Relaxed point defects in Y2Ti3O8Cl2 (Pbcn)

Each is one defect in a periodic cell, named by the atoms that it adds and removes. Nearby atoms may have rearranged, and its site needn't be the most stable one. Unless it was free, the lattice is the bulk crystal's, which may come from another functional.

O in place of one Ti atom (Cl16O65Ti23Y16, charge -2), loosely relaxed in r2SCAN:
120
Lattice="0 0 -9.8684 0 -11.2032 0 -14.9211 0 0" pbc="T T T"
Cl -8.647 -6.755 -9.785
Cl -13.653 -1.04 -9.756
Y -12.431 -9.56 -9.746
O -6.326 -0.521 -9.56
O -6.232 -9.06 -9.514
O -1.154 -6.139 -9.522
O -1.241 -3.48 -9.494
Ti -9.88 -0.907 -9.261
O -3.957 -10.819 -8.973
O -12.073 -6.625 -9.008
O -3.542 -5.232 -8.978
O -3.338 -7.911 -8.658
Ti -14.834 -4.607 -8.693
O -4.137 -2.312 -8.663
Ti -7.452 -10.119 -8.641
O -10.763 -2.325 -8.621
O -11.598 -7.867 -8.425
O -10.947 -10.787 -8.319
O -11.358 -5.524 -8.34
Ti -2.423 -6.486 -7.998
Ti -5.049 -0.909 -8.027
O -13.65 -3.486 -7.828
O -8.655 -9.064 -7.74
O -8.584 -0.525 -7.719
O -13.956 -6.036 -7.563
Y -2.532 -9.671 -7.521
Cl -6.231 -6.707 -7.482
Y -4.913 -4.104 -7.506
Cl -1.258 -1.103 -7.498
Cl -13.637 -10.106 -7.283
Cl -8.799 -4.499 -7.343
Y -12.404 -1.58 -7.307
Y -9.9 -7.111 -7.242
O -6.326 -10.692 -7.09
O -6.245 -2.154 -7.063
O -1.278 -7.761 -7.021
O -1.231 -5.085 -7.049
Ti -9.867 -10.318 -6.788
Ti -12.612 -4.819 -6.751
O -3.574 -5.96 -6.503
O -3.95 -0.381 -6.51
O -4.151 -8.888 -6.197
O -11.637 -3.363 -6.206
O -3.332 -3.273 -6.184
Ti -7.462 -1.099 -6.169
O -10.736 -8.904 -6.114
Ti -0.044 -6.691 -6.125
O -10.953 -0.409 -5.852
O -11.422 -6.017 -5.84
Ti -5.05 -10.296 -5.557
Ti -2.409 -4.687 -5.539
O -8.686 -2.151 -5.297
O -8.576 -10.696 -5.25
O -13.716 -7.75 -5.239
O -13.8 -5.074 -5.204
Cl -1.266 -10.114 -5.037
Y -4.912 -7.089 -5.029
Cl -6.208 -4.479 -5.042
Y -2.515 -1.519 -5.048
Cl -13.649 -1.117 -4.869
Y -12.393 -9.648 -4.819
Cl -8.692 -6.685 -4.832
Y -10.058 -4.089 -4.849
O -6.242 -9.056 -4.584
O -1.16 -6.1 -4.583
O -1.235 -3.438 -4.571
O -6.322 -0.525 -4.625
Ti -12.528 -6.484 -4.26
Ti -9.872 -0.898 -4.312
O -3.949 -10.817 -4.041
O -3.546 -5.234 -4.035
Ti -7.456 -10.12 -3.702
O -3.319 -7.914 -3.733
O -10.799 -2.291 -3.685
O -4.132 -2.313 -3.727
O -11.578 -7.887 -3.642
Ti -0.008 -4.483 -3.625
O -11.479 -5.124 -3.466
O -10.939 -10.78 -3.387
Ti -2.387 -6.515 -3.052
Ti -5.039 -0.908 -3.09
O -8.654 -9.06 -2.809
O -13.726 -3.422 -2.813
O -8.584 -0.517 -2.782
O -13.771 -6.113 -2.74
Y -2.503 -9.658 -2.58
Cl -6.208 -6.708 -2.559
Y -4.91 -4.111 -2.576
Cl -1.266 -1.097 -2.566
Cl -8.657 -4.423 -2.459
Cl -13.639 -10.146 -2.403
Y -9.925 -7.085 -2.364
Y -12.436 -1.54 -2.35
O -6.321 -10.687 -2.158
O -1.177 -5.039 -2.155
O -1.247 -7.737 -2.114
O -6.232 -2.146 -2.123
Ti -9.878 -10.285 -1.837
Ti -12.468 -4.757 -1.743
O -3.532 -5.975 -1.565
O -3.949 -0.39 -1.569
O -4.144 -8.889 -1.267
O -3.324 -3.286 -1.253
O -10.758 -8.865 -1.183
O -11.663 -3.231 -1.158
Ti -7.455 -1.09 -1.244
Ti -14.834 -6.744 -1.127
O -11.079 -5.718 -1.109
O -10.949 -0.394 -0.921
Ti -5.043 -10.298 -0.627
Ti -2.38 -4.684 -0.61
O -13.862 -7.959 -0.404
O -13.859 -5.068 -0.365
O -8.671 -2.144 -0.37
O -8.581 -10.685 -0.315
Cl -1.295 -10.131 -0.102
Y -4.921 -7.093 -0.105
Cl -6.213 -4.478 -0.085
Y -2.506 -1.539 -0.106
Y -9.97 -4.118 -0.002

O in place of one Ti atom (Cl16O65Ti23Y16, charge -4), loosely relaxed in r2SCAN:
120
Lattice="0 0 -9.8684 0 -11.2032 0 -14.9211 0 0" pbc="T T T"
Cl -8.716 -6.727 -9.78
Y -10.065 -4.136 -9.757
Cl -13.661 -0.993 -9.776
Y -12.406 -9.653 -9.737
O -1.243 -6.277 -9.683
O -1.31 -3.287 -9.7
O -6.348 -0.519 -9.578
O -6.262 -9.049 -9.544
Ti -12.62 -6.448 -9.182
Ti -9.864 -0.913 -9.25
O -4.003 -10.795 -8.988
O -3.462 -5.181 -8.975
O -4.18 -2.31 -8.689
Ti -7.471 -10.099 -8.648
O -11.63 -7.913 -8.637
O -3.329 -7.891 -8.648
O -10.721 -2.312 -8.587
O -10.941 -10.796 -8.315
O -11.398 -5.27 -8.293
O -13.233 -3.458 -8.234
Ti -2.313 -6.445 -8.097
Ti -5.072 -0.912 -8.046
O -8.682 -9.051 -7.75
O -8.588 -0.517 -7.721
Y -2.548 -9.65 -7.558
O -13.697 -6.256 -7.588
Cl -6.218 -6.719 -7.517
Y -4.865 -4.125 -7.52
Cl -1.326 -1.015 -7.549
Cl -13.645 -10.126 -7.278
Y -10.105 -7.074 -7.314
Cl -8.728 -4.517 -7.317
Y -12.413 -1.567 -7.261
O -6.349 -10.68 -7.107
O -1.196 -7.834 -7.103
O -6.265 -2.155 -7.067
O -1.189 -5.271 -6.973
O -14.03 -3.16 -7.022
Ti -9.879 -10.29 -6.788
Ti -12.681 -4.613 -6.798
O -3.585 -5.976 -6.537
O -3.996 -0.409 -6.518
O -4.161 -8.9 -6.214
Ti -0.026 -6.714 -6.222
O -3.279 -3.318 -6.238
Ti -7.476 -1.1 -6.18
O -10.8 -8.897 -6.147
O -11.567 -3.315 -6.116
O -11.441 -5.955 -5.829
O -10.954 -0.395 -5.835
Ti -5.066 -10.3 -5.574
Ti -2.386 -4.787 -5.584
O -8.597 -10.687 -5.253
O -8.684 -2.157 -5.292
O -13.719 -7.799 -5.23
O -13.815 -5.131 -5.207
Cl -1.287 -10.122 -5.063
Y -4.902 -7.088 -5.066
Y -2.523 -1.579 -5.113
Cl -6.22 -4.498 -5.042
Cl -8.743 -6.726 -4.863
Y -12.412 -9.678 -4.806
Y -10.061 -4.154 -4.84
Cl -13.628 -1.044 -4.765
O -6.265 -9.057 -4.608
O -1.156 -6.141 -4.581
O -1.232 -3.47 -4.583
O -6.348 -0.526 -4.639
Ti -12.539 -6.532 -4.347
Ti -9.883 -0.929 -4.318
O -3.979 -10.816 -4.064
O -3.556 -5.273 -4.068
O -4.16 -2.318 -3.784
Ti -7.475 -10.111 -3.714
O -11.594 -7.94 -3.678
O -3.351 -7.931 -3.746
Ti -0.018 -4.549 -3.703
O -10.776 -2.326 -3.648
O -10.961 -10.821 -3.371
O -11.385 -5.283 -3.351
Ti -5.061 -0.928 -3.121
Ti -2.436 -6.52 -3.034
O -8.683 -9.059 -2.819
O -13.787 -6.155 -2.826
O -13.701 -3.478 -2.831
O -8.595 -0.526 -2.794
Y -2.535 -9.669 -2.625
Cl -6.232 -6.731 -2.569
Y -4.87 -4.151 -2.573
Cl -1.287 -1.072 -2.625
Cl -13.655 -10.104 -2.365
Y -10.041 -7.096 -2.354
Cl -8.726 -4.506 -2.376
Y -12.41 -1.587 -2.31
O -6.349 -10.682 -2.18
O -1.232 -7.788 -2.186
O -1.126 -5.099 -2.174
O -6.255 -2.154 -2.142
Ti -9.88 -10.307 -1.853
Ti -12.551 -4.789 -1.831
O -3.55 -5.984 -1.602
O -3.986 -0.375 -1.611
O -4.149 -8.891 -1.279
O -3.369 -3.301 -1.322
Ti -7.466 -1.099 -1.251
O -10.785 -8.908 -1.208
Ti -0.005 -6.722 -1.176
O -11.654 -3.325 -1.171
O -11.36 -5.988 -0.881
O -10.948 -0.419 -0.913
Ti -5.069 -10.288 -0.647
Ti -2.228 -4.569 -0.573
O -13.752 -5.283 -0.451
O -8.671 -2.156 -0.37
O -8.59 -10.681 -0.326
O -13.753 -7.839 -0.303
Y -2.549 -1.552 -0.176
Cl -1.307 -10.101 -0.147
Y -4.847 -7.075 -0.118
Cl -6.194 -4.516 -0.096

O in place of one Ti atom (Cl16O65Ti23Y16, charge -1, atomic moments summing to 0.9 μB), loosely relaxed in r2SCAN:
120
Lattice="0 0 -9.8684 0 -11.2032 0 -14.9211 0 0" pbc="T T T"
Y -12.489 -9.673 -9.823
Cl -8.672 -6.744 -9.755
Cl -13.662 -1.078 -9.773
O -6.338 -0.515 -9.564
O -6.239 -9.058 -9.521
O -1.14 -6.148 -9.516
O -1.226 -3.491 -9.49
Ti -9.885 -0.899 -9.269
O -3.962 -10.821 -8.979
O -12.018 -6.582 -8.987
O -3.533 -5.238 -8.973
Ti -7.448 -10.119 -8.65
O -3.333 -7.915 -8.66
Ti -14.845 -4.612 -8.683
O -4.146 -2.313 -8.664
O -10.768 -2.317 -8.627
O -11.58 -7.743 -8.528
O -10.957 -10.767 -8.341
O -11.312 -5.535 -8.326
Ti -2.42 -6.498 -8.002
Ti -5.054 -0.908 -8.03
O -13.651 -3.499 -7.806
O -8.649 -9.055 -7.735
O -8.604 -0.513 -7.724
O -13.903 -6.06 -7.559
Y -2.533 -9.683 -7.525
Cl -6.251 -6.718 -7.467
Y -4.918 -4.104 -7.507
Cl -1.253 -1.103 -7.494
Cl -13.624 -10.052 -7.327
Cl -8.814 -4.46 -7.34
Y -12.408 -1.579 -7.31
Y -9.767 -7.106 -7.164
O -6.335 -10.69 -7.097
O -6.258 -2.148 -7.066
O -1.264 -7.771 -7.025
O -1.198 -5.105 -7.049
Ti -9.877 -10.309 -6.809
Ti -12.653 -4.79 -6.675
O -3.56 -5.966 -6.504
O -3.956 -0.38 -6.515
O -10.753 -8.867 -6.172
O -4.154 -8.891 -6.202
O -11.643 -3.343 -6.182
O -3.322 -3.287 -6.194
Ti -7.466 -1.089 -6.173
Ti -0.044 -6.71 -6.134
O -10.976 -0.372 -5.854
O -11.416 -6.007 -5.843
Ti -5.055 -10.294 -5.561
Ti -2.406 -4.696 -5.539
O -8.594 -10.679 -5.254
O -8.698 -2.132 -5.299
O -13.705 -7.748 -5.235
O -13.793 -5.061 -5.18
Y -2.52 -1.524 -5.057
Cl -1.262 -10.112 -5.033
Y -4.908 -7.093 -5.032
Cl -6.208 -4.476 -5.03
Cl -13.657 -1.107 -4.884
Y -12.383 -9.653 -4.841
Cl -8.669 -6.675 -4.793
Y -10.057 -4.068 -4.837
O -6.251 -9.053 -4.586
O -1.142 -6.102 -4.582
O -1.23 -3.445 -4.568
O -6.337 -0.518 -4.629
Ti -9.876 -0.88 -4.315
Ti -12.518 -6.505 -4.25
O -3.956 -10.817 -4.046
O -3.531 -5.238 -4.034
Ti -7.464 -10.111 -3.705
O -3.311 -7.916 -3.737
O -10.802 -2.281 -3.688
O -4.139 -2.312 -3.734
O -11.565 -7.905 -3.649
Ti -0.029 -4.485 -3.608
O -10.95 -10.772 -3.385
O -11.446 -5.167 -3.427
Ti -2.379 -6.526 -3.05
Ti -5.044 -0.908 -3.098
O -8.67 -9.054 -2.803
O -13.717 -3.438 -2.801
O -8.598 -0.509 -2.786
O -13.764 -6.126 -2.739
Y -2.506 -9.664 -2.581
Y -4.907 -4.107 -2.578
Cl -1.269 -1.109 -2.568
Cl -6.206 -6.71 -2.55
Cl -13.661 -10.149 -2.434
Cl -8.666 -4.435 -2.447
Y -12.437 -1.557 -2.363
Y -9.95 -7.086 -2.335
O -6.333 -10.687 -2.162
O -1.235 -7.746 -2.114
O -1.168 -5.047 -2.148
O -6.244 -2.145 -2.128
Ti -9.884 -10.276 -1.837
Ti -12.496 -4.757 -1.739
O -3.52 -5.983 -1.562
O -3.955 -0.393 -1.575
O -4.147 -8.891 -1.272
O -3.317 -3.296 -1.252
Ti -7.456 -1.083 -1.254
O -10.785 -8.874 -1.153
O -11.646 -3.252 -1.171
Ti -14.827 -6.768 -1.124
O -11.135 -5.765 -1.042
O -10.975 -0.383 -0.925
Ti -5.042 -10.299 -0.636
Ti -2.382 -4.694 -0.606
O -13.821 -7.967 -0.403
O -13.848 -5.085 -0.358
O -8.684 -2.133 -0.38
O -8.595 -10.678 -0.319
Cl -1.28 -10.123 -0.105
Y -4.918 -7.099 -0.104
Cl -6.216 -4.486 -0.083
Y -2.51 -1.541 -0.104
Y -9.952 -4.085 -0.011

O in place of one Ti atom (Cl16O65Ti23Y16, charge -3, atomic moments summing to 0.8 μB), loosely relaxed in r2SCAN:
120
Lattice="0 0 -9.8684 0 -11.2032 0 -14.9211 0 0" pbc="T T T"
Cl -8.704 -6.721 -9.783
Y -10.046 -4.138 -9.767
Y -12.406 -9.66 -9.744
O -1.235 -6.267 -9.673
O -1.304 -3.289 -9.679
Cl -13.643 -1.03 -9.734
O -6.352 -0.521 -9.573
O -6.261 -9.056 -9.539
Ti -9.856 -0.918 -9.258
Ti -12.602 -6.475 -9.217
O -3.999 -10.799 -8.986
O -3.459 -5.179 -8.966
O -3.325 -7.887 -8.651
O -4.176 -2.309 -8.684
Ti -7.461 -10.107 -8.65
O -11.61 -7.922 -8.642
O -10.764 -2.31 -8.597
O -10.964 -10.836 -8.281
O -11.395 -5.277 -8.3
O -13.395 -3.523 -8.273
Ti -2.322 -6.444 -8.087
Ti -5.067 -0.914 -8.045
O -8.688 -9.053 -7.759
O -8.597 -0.522 -7.717
Y -2.541 -9.651 -7.558
O -13.696 -6.25 -7.607
Cl -6.215 -6.72 -7.509
Y -4.877 -4.127 -7.517
Cl -1.319 -1.039 -7.532
Cl -13.641 -10.088 -7.271
Y -10.067 -7.078 -7.327
Cl -8.743 -4.489 -7.314
Y -12.31 -1.42 -7.258
O -14.112 -3.279 -7.177
O -6.355 -10.685 -7.103
O -1.194 -7.825 -7.098
O -6.267 -2.153 -7.065
O -1.175 -5.261 -6.967
Ti -9.854 -10.271 -6.772
Ti -12.635 -4.726 -6.793
O -3.569 -5.978 -6.529
O -3.994 -0.408 -6.517
O -4.163 -8.903 -6.215
Ti -0.033 -6.715 -6.215
O -11.665 -3.291 -6.177
O -3.28 -3.318 -6.232
Ti -7.474 -1.104 -6.181
O -10.788 -8.887 -6.143
O -11.44 -5.943 -5.84
O -10.956 -0.372 -5.814
Ti -5.063 -10.302 -5.574
Ti -2.386 -4.779 -5.575
O -8.706 -2.152 -5.297
O -8.601 -10.685 -5.248
O -13.711 -7.793 -5.231
O -13.8 -5.133 -5.216
Cl -1.291 -10.112 -5.052
Y -4.909 -7.087 -5.062
Y -2.52 -1.569 -5.104
Cl -6.209 -4.496 -5.042
Cl -8.748 -6.708 -4.866
Y -10.093 -4.127 -4.856
Y -12.409 -9.669 -4.8
Cl -13.645 -1.091 -4.825
O -6.264 -9.061 -4.6
O -1.143 -6.136 -4.577
O -1.216 -3.467 -4.592
O -6.352 -0.526 -4.636
Ti -12.561 -6.54 -4.312
Ti -9.871 -0.924 -4.292
O -3.979 -10.82 -4.062
O -3.542 -5.268 -4.059
O -4.157 -2.318 -3.778
Ti -7.464 -10.113 -3.709
O -11.588 -7.934 -3.668
O -3.345 -7.927 -3.746
Ti -0.021 -4.545 -3.7
O -10.803 -2.319 -3.669
O -10.966 -10.825 -3.359
O -11.394 -5.272 -3.365
Ti -5.057 -0.93 -3.12
Ti -2.436 -6.52 -3.027
O -8.683 -9.065 -2.819
O -13.783 -6.155 -2.823
O -13.699 -3.476 -2.832
O -8.6 -0.536 -2.785
Y -2.525 -9.67 -2.621
Cl -6.233 -6.734 -2.569
Y -4.872 -4.153 -2.571
Cl -1.283 -1.09 -2.621
Cl -13.651 -10.122 -2.373
Y -10.011 -7.088 -2.361
Cl -8.738 -4.48 -2.396
Y -12.426 -1.579 -2.318
O -6.353 -10.691 -2.171
O -1.224 -7.781 -2.18
O -1.116 -5.093 -2.17
O -6.253 -2.157 -2.133
Ti -9.877 -10.3 -1.847
Ti -12.548 -4.775 -1.836
O -3.541 -5.982 -1.595
O -3.984 -0.378 -1.608
O -4.148 -8.895 -1.278
O -3.36 -3.295 -1.316
O -10.78 -8.902 -1.209
Ti -0.021 -6.717 -1.165
O -11.653 -3.317 -1.171
Ti -7.456 -1.106 -1.247
O -11.357 -5.987 -0.89
O -10.958 -0.405 -0.897
Ti -5.06 -10.29 -0.646
Ti -2.222 -4.56 -0.561
O -13.741 -5.271 -0.446
O -8.679 -2.158 -0.359
O -8.599 -10.688 -0.317
O -13.742 -7.832 -0.307
Y -2.54 -1.547 -0.172
Cl -1.302 -10.097 -0.144
Y -4.855 -7.071 -0.121
Cl -6.188 -4.502 -0.094

Cl in place of one O atom (Cl17O63Ti24Y16, charge +1), relaxed in r2SCAN:
120
Lattice="0 0 -9.8684 0 -11.2032 0 -14.9211 0 0" pbc="T T T"
Cl -8.721 -6.724 -9.755
Y -12.382 -9.737 -9.719
Y -9.964 -4.114 -9.733
Cl -13.636 -1.133 -9.745
O -1.145 -6.075 -9.576
O -1.207 -3.414 -9.576
O -6.314 -0.506 -9.565
O -6.242 -9.043 -9.539
Ti -12.506 -6.535 -9.248
Ti -9.842 -0.941 -9.21
O -3.941 -10.809 -9.012
O -3.539 -5.174 -9.024
O -3.367 -7.885 -8.72
Ti -14.913 -4.445 -8.7
O -4.14 -2.3 -8.706
Ti -7.43 -10.106 -8.633
O -11.614 -7.929 -8.581
O -10.749 -2.34 -8.563
O -10.942 -10.853 -8.256
O -11.421 -5.24 -8.278
Ti -2.494 -6.472 -8.097
Ti -5.032 -0.899 -8.054
O -8.661 -9.065 -7.742
O -13.821 -6.122 -7.715
O -13.7 -3.462 -7.725
O -8.562 -0.532 -7.699
Y -2.55 -9.684 -7.565
Cl -6.213 -6.695 -7.525
Y -4.969 -4.075 -7.549
Cl -1.273 -1.102 -7.547
Cl -13.6 -10.149 -7.267
Y -9.974 -7.143 -7.271
Cl -8.727 -4.524 -7.296
Y -12.37 -1.523 -7.257
O -6.324 -10.682 -7.099
O -1.274 -7.679 -7.098
O -1.171 -5.014 -7.124
O -6.227 -2.144 -7.079
Ti -9.816 -10.324 -6.769
Ti -12.503 -4.712 -6.769
O -3.544 -5.931 -6.545
O -3.947 -0.349 -6.543
Ti -0.184 -6.445 -6.326
O -4.163 -8.865 -6.24
O -3.37 -3.244 -6.219
Ti -7.426 -1.1 -6.169
O -10.73 -8.924 -6.113
O -11.59 -3.333 -6.102
O -11.449 -6.053 -5.822
O -10.919 -0.408 -5.78
Ti -5.05 -10.274 -5.584
Ti -2.505 -4.64 -5.526
O -8.635 -2.176 -5.273
O -8.563 -10.706 -5.228
O -13.797 -5.15 -5.239
Cl -1.357 -10.178 -5.108
Y -4.968 -7.093 -5.085
Y -2.534 -1.478 -5.081
Cl -6.234 -4.481 -5.048
Cl -14.145 -8.086 -4.904
Cl -8.727 -6.714 -4.827
Y -9.919 -4.1 -4.816
Cl -13.621 -1.118 -4.803
Y -12.186 -9.87 -4.744
O -1.203 -6.025 -4.66
O -6.245 -9.043 -4.597
O -1.226 -3.421 -4.613
O -6.316 -0.511 -4.635
Ti -9.793 -0.962 -4.266
Ti -12.434 -6.441 -4.231
O -3.964 -10.802 -4.063
O -3.572 -5.195 -4.054
O -3.32 -7.89 -3.778
O -4.145 -2.301 -3.753
Ti -7.441 -10.107 -3.7
O -11.572 -7.904 -3.668
Ti -0.017 -4.472 -3.704
O -10.724 -2.352 -3.639
O -10.911 -10.897 -3.289
O -11.385 -5.207 -3.334
Ti -2.428 -6.493 -3.117
Ti -5.043 -0.896 -3.115
O -8.671 -9.07 -2.796
O -13.691 -3.446 -2.811
O -8.55 -0.536 -2.756
O -13.785 -6.076 -2.742
Y -2.539 -9.684 -2.612
Cl -6.219 -6.698 -2.596
Y -4.978 -4.068 -2.597
Cl -1.258 -1.07 -2.59
Cl -13.589 -10.153 -2.323
Y -9.944 -7.142 -2.322
Cl -8.719 -4.521 -2.349
Y -12.352 -1.517 -2.317
O -6.321 -10.683 -2.162
O -1.222 -7.724 -2.161
O -1.138 -5.058 -2.183
O -6.229 -2.146 -2.13
Ti -9.821 -10.312 -1.777
Ti -12.533 -4.677 -1.796
O -3.52 -5.964 -1.604
O -3.936 -0.352 -1.605
O -4.161 -8.868 -1.31
O -3.326 -3.262 -1.305
O -10.755 -8.912 -1.167
Ti -0.014 -6.687 -1.24
O -11.592 -3.297 -1.163
Ti -7.437 -1.111 -1.219
O -11.422 -5.999 -0.885
O -10.945 -0.396 -0.843
Ti -5.048 -10.28 -0.659
Ti -2.423 -4.662 -0.676
O -8.569 -10.702 -0.29
O -13.718 -7.737 -0.348
O -13.788 -5.057 -0.301
O -8.657 -2.167 -0.332
Y -4.997 -7.095 -0.167
Y -2.519 -1.471 -0.15
Cl -1.252 -10.061 -0.125
Cl -6.228 -4.488 -0.119

Cl in place of one Y atom (Cl17O64Ti24Y15, charge +2), loosely relaxed in r2SCAN:
120
Lattice="0 0 -9.8684 0 -11.2032 0 -14.9211 0 0" pbc="T T T"
Cl -8.757 -6.716 -9.76
Cl -13.719 -1.287 -9.795
Y -10.042 -4.123 -9.705
O -1.13 -6.096 -9.567
O -6.24 -9.053 -9.526
O -1.256 -3.453 -9.5
O -6.321 -0.524 -9.549
Cl -11.673 -9.368 -9.423
Ti -12.708 -6.389 -9.354
Ti -9.748 -0.994 -9.276
O -3.953 -10.813 -8.974
O -3.526 -5.235 -9.003
O -3.32 -7.917 -8.692
O -4.14 -2.303 -8.676
O -10.87 -10.334 -8.584
Ti -7.459 -10.079 -8.641
O -11.578 -8.088 -8.644
Ti -0.077 -4.495 -8.597
O -10.818 -2.213 -8.554
O -11.379 -5.39 -8.253
Ti -2.421 -6.519 -8.052
Ti -5.025 -0.906 -8.029
O -8.628 -8.975 -7.704
O -13.792 -6.165 -7.712
O -13.727 -3.524 -7.695
O -8.671 -0.42 -7.686
Y -2.5 -9.689 -7.54
Cl -6.225 -6.699 -7.504
Y -4.934 -4.104 -7.541
Cl -1.254 -1.107 -7.489
Cl -13.569 -10.182 -7.281
Cl -8.721 -4.445 -7.277
Y -12.59 -1.597 -7.299
Y -9.89 -7.01 -7.194
O -6.359 -10.69 -7.085
O -1.224 -7.754 -7.063
O -1.133 -5.099 -7.086
O -6.274 -2.136 -7.063
Ti -12.505 -4.767 -6.743
Ti -9.72 -10.152 -6.6
O -3.521 -5.977 -6.538
O -3.964 -0.377 -6.505
O -4.172 -8.887 -6.227
Ti -0.014 -6.723 -6.159
O -11.614 -3.334 -6.157
O -3.317 -3.291 -6.222
Ti -7.431 -1.069 -6.173
O -10.758 -8.8 -6.104
O -10.947 -0.315 -5.972
O -11.377 -6 -5.766
Ti -5.054 -10.281 -5.572
Ti -2.426 -4.694 -5.573
O -13.688 -7.763 -5.265
O -8.703 -2.096 -5.285
O -8.607 -10.593 -5.166
O -13.781 -5.119 -5.24
Cl -1.269 -10.103 -5.056
Y -4.942 -7.086 -5.069
Y -2.506 -1.515 -5.066
Cl -6.204 -4.474 -5.046
Y -12.482 -9.718 -4.827
Cl -8.666 -6.68 -4.804
Y -10.008 -4.065 -4.8
Cl -13.653 -1.163 -4.836
O -6.263 -9.028 -4.555
O -1.134 -6.129 -4.634
O -1.217 -3.468 -4.602
O -6.376 -0.475 -4.608
Ti -9.959 -0.932 -4.408
Ti -12.519 -6.561 -4.265
O -3.968 -10.805 -4.051
O -3.527 -5.225 -4.069
O -3.332 -7.919 -3.763
O -4.157 -2.301 -3.761
Ti -0.004 -4.519 -3.718
O -10.855 -2.284 -3.708
Ti -7.439 -10.045 -3.633
O -11.582 -7.921 -3.565
O -10.982 -10.817 -3.369
O -11.382 -5.233 -3.346
Ti -2.436 -6.52 -3.127
Ti -5.031 -0.896 -3.117
O -13.788 -6.116 -2.782
O -13.704 -3.464 -2.812
O -8.627 -0.541 -2.766
O -8.769 -9.071 -2.697
Y -2.491 -9.704 -2.594
Cl -6.219 -6.701 -2.57
Y -4.937 -4.099 -2.599
Cl -1.273 -1.116 -2.599
Cl -13.676 -10.096 -2.456
Y -9.951 -7.016 -2.366
Cl -8.746 -4.468 -2.334
Y -12.494 -1.454 -2.277
O -1.246 -7.767 -2.153
O -1.129 -5.095 -2.167
O -6.361 -10.695 -2.132
O -6.242 -2.15 -2.125
Ti -9.822 -10.54 -1.926
Ti -12.492 -4.659 -1.89
O -3.524 -5.975 -1.604
O -3.963 -0.383 -1.586
O -4.141 -8.887 -1.289
Ti -0.058 -6.696 -1.29
O -3.313 -3.286 -1.293
O -11.582 -3.305 -1.188
Ti -7.37 -1.094 -1.196
O -11.439 -6.009 -0.886
O -10.833 -0.561 -0.933
O -10.836 -9.051 -0.772
Ti -2.428 -4.697 -0.651
Ti -5.014 -10.279 -0.623
O -13.731 -7.649 -0.361
O -8.563 -10.699 -0.303
O -13.769 -5.041 -0.285
O -8.624 -2.185 -0.261
Cl -1.271 -10.125 -0.113
Y -4.941 -7.092 -0.135
Cl -6.207 -4.493 -0.105
Y -2.49 -1.501 -0.137

Cl in place of one Y atom (Cl17O64Ti24Y15, charge -2), loosely relaxed in r2SCAN:
120
Lattice="0 0 -9.8684 0 -11.2032 0 -14.9211 0 0" pbc="T T T"
Cl -8.693 -6.675 -9.753
Y -10.01 -4.084 -9.74
Cl -13.616 -0.826 -9.723
O -1.139 -6.102 -9.578
O -1.205 -3.433 -9.564
O -6.317 -0.516 -9.551
O -6.22 -9.052 -9.521
Ti -12.472 -6.633 -9.237
Ti -9.896 -0.903 -9.217
O -3.968 -10.83 -8.979
O -3.505 -5.219 -9
O -3.304 -7.906 -8.695
Ti -14.882 -4.49 -8.669
O -4.166 -2.323 -8.684
Ti -7.443 -10.117 -8.621
O -10.783 -2.337 -8.589
O -11.531 -7.84 -8.465
O -11.421 -5.174 -8.315
O -10.905 -10.943 -8.154
Ti -2.381 -6.502 -8.05
Ti -5.063 -0.911 -8.02
O -13.676 -3.396 -7.822
O -8.626 -9.054 -7.724
O -13.784 -6.084 -7.733
O -8.52 -0.522 -7.669
Cl -1.286 -1.114 -7.568
Y -2.553 -9.695 -7.545
Cl -6.189 -6.707 -7.513
Y -4.931 -4.101 -7.535
Y -9.926 -7.108 -7.255
Cl -8.705 -4.48 -7.299
Y -12.29 -1.43 -7.17
O -6.302 -10.69 -7.077
O -1.205 -7.743 -7.078
O -1.128 -5.07 -7.115
Cl -13.636 -10.237 -6.975
O -6.229 -2.163 -7.046
Ti -9.832 -10.306 -6.752
Ti -12.474 -4.667 -6.833
O -3.505 -5.987 -6.539
O -3.952 -0.389 -6.515
O -4.16 -8.891 -6.226
Ti -14.894 -6.671 -6.194
O -3.318 -3.296 -6.233
Ti -7.454 -1.103 -6.151
O -10.668 -8.875 -6.076
O -11.559 -3.287 -6.134
O -11.389 -5.942 -5.83
O -10.934 -0.351 -5.708
Ti -2.396 -4.697 -5.586
Ti -5.057 -10.296 -5.547
O -13.669 -7.689 -5.317
O -13.792 -5.042 -5.266
O -8.553 -10.706 -5.203
O -8.665 -2.152 -5.246
Cl -1.379 -10.164 -5.129
Y -4.922 -7.114 -5.069
Y -2.537 -1.52 -5.071
Cl -6.191 -4.503 -5.047
Y -12.323 -9.671 -4.777
Cl -8.7 -6.672 -4.799
Y -9.983 -4.089 -4.807
Cl -13.659 -1.38 -4.828
O -6.23 -9.054 -4.578
O -1.128 -6.111 -4.648
O -1.242 -3.454 -4.607
O -6.307 -0.527 -4.616
Ti -12.497 -6.461 -4.32
Ti -9.816 -0.887 -4.228
O -3.518 -5.224 -4.076
O -3.958 -10.824 -4.036
O -3.302 -7.911 -3.771
O -4.153 -2.322 -3.755
Ti -7.463 -10.102 -3.656
O -11.588 -7.85 -3.659
Ti -14.897 -4.478 -3.72
O -10.74 -2.312 -3.633
O -11.426 -5.162 -3.356
O -11.009 -10.843 -3.274
Ti -2.393 -6.5 -3.121
Ti -5.067 -0.921 -3.097
Cl -14.041 -10.03 -2.88
O -8.667 -9.058 -2.802
O -13.802 -6.081 -2.809
O -13.736 -3.439 -2.762
O -8.56 -0.517 -2.746
Y -2.484 -9.689 -2.629
Cl -6.191 -6.708 -2.577
Y -4.931 -4.101 -2.601
Cl -1.304 -1.169 -2.571
Cl -8.719 -4.472 -2.351
Y -12.338 -1.467 -2.394
Y -9.975 -7.108 -2.321
O -1.147 -5.063 -2.188
O -6.315 -10.679 -2.147
O -1.25 -7.726 -2.131
O -6.237 -2.155 -2.116
Ti -12.525 -4.685 -1.814
Ti -9.928 -10.257 -1.724
O -3.513 -5.972 -1.605
O -3.965 -0.396 -1.581
O -4.134 -8.895 -1.302
Ti -14.914 -6.668 -1.258
O -3.338 -3.297 -1.281
O -10.698 -8.82 -1.189
O -11.655 -3.256 -1.17
Ti -7.472 -1.112 -1.195
O -11.401 -5.964 -0.889
O -10.846 -0.56 -0.915
Ti -5.05 -10.292 -0.645
Ti -2.396 -4.689 -0.649
O -13.723 -7.688 -0.394
O -8.577 -10.69 -0.263
O -13.816 -5.05 -0.334
O -8.604 -2.186 -0.282
Cl -1.375 -10.134 -0.153
Y -4.91 -7.113 -0.139
Cl -6.18 -4.515 -0.116
Y -2.579 -1.513 -0.137
Cl -13.203 -10.071 -0.031
